Relaxed surfaces of Sr3Ga4O9 (P-1)

Miller indices refer to the conventional cell with roughly a = 6.8 Å, b = 8.0 Å, c = 9.7 Å, alpha = 85.1°, beta = 72.6°, gamma = 74.3°. A slab's termination, or an adsorbate's site, needn't be the most stable one. Unless it was free, the lattice is the bulk crystal's, which may come from another functional.

A (100) slab (16 Ga, 36 O and 12 Sr atoms), relaxed in r2SCAN:
64
Lattice="8.0366 0 0 0.8297 9.6859 0 0 0 27.609" pbc="T T F"
O 6.859 3.365 7.813
Sr 0.647 1.981 8.372
Sr 5.103 2.001 8.963
Ga 6.843 4.697 9.04
O 3.918 7.508 8.953
O 6.962 6.504 9.071
O 1.36 9.315 9.2
O 2.716 2.546 9.43
Ga 5.625 7.604 9.628
Sr 2.838 5.119 9.719
O 6.308 9.34 9.652
O 5.209 4.264 9.938
Ga 2.757 8.466 10.015
O 8.405 4.367 10.166
O 7.195 1.781 10.343
Ga 7.998 9.589 10.386
Ga 2.688 1.838 11.127
O 2.282 7.057 11.164
O 2.607 0.001 11.253
Ga 7.945 3.069 11.428
O 5.437 7.177 11.476
Ga 5.061 3.837 11.737
Sr 7.92 6.418 11.756
O 4.345 2.14 11.899
O 8.013 8.931 12.073
O 1.368 2.409 12.326
O 3.685 4.924 12.289
Ga 3.789 6.78 12.28
O 6.709 3.901 12.524
Sr 5.623 9.415 12.599
Sr 1.97 9.544 13.411
O 3.758 7.842 13.73
O 0.712 5.593 13.879
Sr 2.501 3.891 14.197
Sr 6.884 4.02 15.01
O 5.798 9.534 15.085
O 2.273 1.34 15.283
Ga 0.682 6.655 15.329
O 0.786 8.511 15.32
O 4.494 4.505 15.536
O 7.333 1.61 15.71
Sr 4.587 7.018 15.853
Ga 7.446 9.599 15.872
O 7.071 6.258 16.133
Ga 3.732 0.68 16.181
O 1.033 3.748 16.356
O 2.189 6.379 16.445
Ga 0.953 1.911 16.482
Ga 4.509 3.847 17.223
O 4.482 1.968 17.266
O 4.103 9.068 17.443
Ga 1.713 4.97 17.594
O 7.299 9.171 17.671
Sr 1.633 8.316 17.89
O 6.199 4.095 17.957
Ga 6.883 5.831 17.981
O 0.924 1.204 18.179
O 3.11 4.12 18.409
O 5.545 6.932 18.538
Sr 6.575 1.748 18.646
Ga 5.664 8.738 18.569
O 0.552 5.927 18.656
Sr 2.993 1.769 19.237
O 4.818 0.385 19.796

A (001) slab (16 Ga, 36 O and 12 Sr atoms), relaxed in r2SCAN:
64
Lattice="6.752 0 0 2.1668 7.739 0 0 0 32.4465" pbc="T T F"
O 5.736 2.86 7.793
Ga 4.638 1.483 8.009
O 4.706 6.212 7.992
O 7.556 7.603 7.967
Sr 3.106 4.503 8.603
Sr 1.119 0.323 8.742
O 3.075 1.914 8.732
Ga 6.351 6.378 8.697
O 7.426 4.905 9.131
Ga 6.291 3.512 9.434
O 6.958 2.026 10.292
O 4.79 4.053 10.42
O 2.994 6.309 10.494
O 5.983 7.004 10.477
Ga 4.636 5.837 11.074
Sr 3.888 1.704 11.273
Sr 7.857 6.108 11.917
Ga 7.212 1.958 12.111
O 5.795 0.836 12.644
O 2.066 1.435 12.757
O 7.076 3.716 12.781
O 5.002 5.79 12.876
Ga 5.607 4.301 13.755
O 4.416 2.93 14.011
O 1.985 5.903 14.326
Ga 5.332 1.362 14.374
Sr 4.011 7.364 14.474
Sr 2.068 3.383 14.581
O 6.979 1.579 15.17
O 4.284 0.161 15.282
O 6.085 4.948 15.417
Ga 7.386 6.276 15.466
Ga 0.607 1.555 16.981
O 1.908 2.883 17.03
O 3.709 7.67 17.164
O 7.765 6.252 17.277
Sr 5.925 4.448 17.866
Sr 3.982 0.467 17.972
O 6.007 1.928 18.121
Ga 2.661 6.469 18.072
O 3.577 4.901 18.435
Ga 2.386 3.53 18.692
O 2.991 2.041 19.571
O 7.669 4.115 19.665
O 5.927 6.396 19.689
O 2.198 6.995 19.802
Ga 7.532 5.873 20.336
Sr 6.888 1.724 20.53
Sr 4.105 6.127 21.173
Ga 3.357 1.994 21.373
O 2.01 0.827 21.97
O 4.998 1.522 21.952
O 3.203 3.778 22.026
O 7.787 5.805 22.154
Ga 1.701 4.319 23.013
O 7.319 2.927 23.316
Ga 1.642 1.453 23.75
O 4.918 5.917 23.714
Sr 6.874 7.508 23.705
Sr 4.886 3.328 23.844
Ga 3.354 6.348 24.437
O 0.436 0.228 24.48
O 3.286 1.619 24.454
O 2.256 4.971 24.654

A (101) slab (16 Ga, 36 O and 12 Sr atoms), relaxed in r2SCAN with the first 26 atoms held:
64
Lattice="8.0366 0 0 -0.9907 9.9889 0 0 0 27.8452" pbc="T T F"
Sr 5.634 4.267 11.734
Ga 3.482 6.833 11.763
Ga 0.633 0.338 12.078
Sr 1.968 3.871 12.428
O 6.021 9.474 12.401
Sr 4.499 0.317 12.557
O 5.1 6.552 12.631
Ga 0.731 7.613 12.768
O 1.118 9.435 12.846
O 0.663 1.896 13.05
O 2.168 6.515 13.072
Ga 5.865 7.988 13.505
O 5.829 2.869 13.737
O -0.529 7.451 14.108
Ga 7.472 2.332 14.34
O 3.132 3.804 14.773
O 4.637 8.424 14.795
O 4.182 0.885 14.999
Ga 4.569 2.706 15.077
O 0.2 3.767 15.214
Sr 1.792 0.014 15.289
O 7.316 0.845 15.444
Sr 3.333 6.449 15.418
Ga 4.667 9.982 15.767
Ga 1.818 3.487 16.083
Sr -0.334 6.053 16.111
O 3.837 5.53 7.717
Ga 5.217 5.114 8.715
O 1.227 6.291 8.849
Ga 2.574 5.089 8.978
O 2.373 3.238 9.079
O 4.328 0.631 9.291
Sr 0.049 2.627 9.348
O 5.561 3.425 9.292
O 6.311 6.395 9.303
Sr 1.651 8.952 9.511
Ga 3.94 2.33 9.72
Ga -0.079 6.042 10.098
Sr 5.689 8.716 10.06
O 0.572 0.47 10.236
O 3.508 5.351 10.635
O -0.021 4.431 10.958
O 3.452 8.419 10.972
O 0.018 7.591 11.082
O 3.849 2.486 11.566
O 1.451 7.834 16.279
O 5.282 2.729 16.763
O 1.849 1.901 16.873
O 5.322 5.888 16.887
O 1.792 4.969 17.21
O 4.728 9.85 17.61
Ga 5.379 4.277 17.747
Sr 7.648 1.603 17.786
Ga 1.36 7.99 18.125
Sr 3.649 1.367 18.334
O 7.026 3.925 18.542
Sr 5.252 7.693 18.497
O -0.261 6.894 18.553
O 0.972 9.689 18.554
O 2.927 7.082 18.766
Ga 2.726 5.231 18.867
O 4.074 4.029 18.996
Ga 0.083 5.206 19.13
O 1.463 4.79 20.128
